Relaxed surfaces of ZrAs2 (I4/mcm)

Miller indices refer to the conventional cell with roughly a = 6.0 Å, c = 6.8 Å. A slab's termination, or an adsorbate's site, needn't be the most stable one. Unless it was free, the lattice is the bulk crystal's, which may come from another functional.

A (110) slab (8 As and 4 Zr atoms), relaxed in RPBE:
12
Lattice="5.4389 0 0 -1.0998 5.3265 0 0 0 23.4336" pbc="T T F"
As 5.393 0.037 7.529
As 3.688 1.427 8.609
Zr 1.007 1.35 9.693
Zr 3.221 4.068 9.693
As 0.505 4.02 10.424
As 4.735 0.573 11.742
As 2.873 2.09 11.692
As 0.565 3.97 13.009
Zr 1.163 1.313 13.74
Zr 3.288 3.922 13.74
As 3.921 1.237 14.824
As 2.215 2.626 15.905

A (110) slab with CO added as an adsorbate (8 As, 1 C, 1 O and 4 Zr atoms), relaxed in RPBE with the first 7 atoms held:
14
Lattice="5.4389 0 0 -1.0998 5.3265 0 0 0 23.4336" pbc="T T F"
As 5.393 0.037 6.279
As 3.688 1.427 7.359
Zr 1.007 1.35 8.443
Zr 3.221 4.068 8.443
As 0.505 4.02 9.174
As 2.873 2.09 10.442
As 4.735 0.573 10.492
As 0.511 3.916 11.734
Zr 1.176 1.286 12.462
Zr 3.256 3.962 12.568
As 3.779 1.284 13.534
C 4.234 4.21 14.615
As 2.046 2.507 14.754
O -0.691 4.368 15.641

A (110) slab with CO added as an adsorbate (8 As, 1 C, 1 O and 4 Zr atoms), relaxed in RPBE with the first 7 atoms held:
14
Lattice="5.4389 0 0 -1.0998 5.3265 0 0 0 23.4336" pbc="T T F"
As 5.393 0.037 6.279
As 3.688 1.427 7.359
Zr 1.007 1.35 8.443
Zr 3.221 4.068 8.443
As 0.505 4.02 9.174
As 2.873 2.09 10.442
As 4.735 0.573 10.492
As 0.587 3.952 11.689
Zr 1.129 1.299 12.508
Zr 3.295 3.958 12.508
As 3.755 1.372 13.483
As 2.106 2.715 14.699
C -0.632 4.945 14.651
O -0.507 4.844 15.788
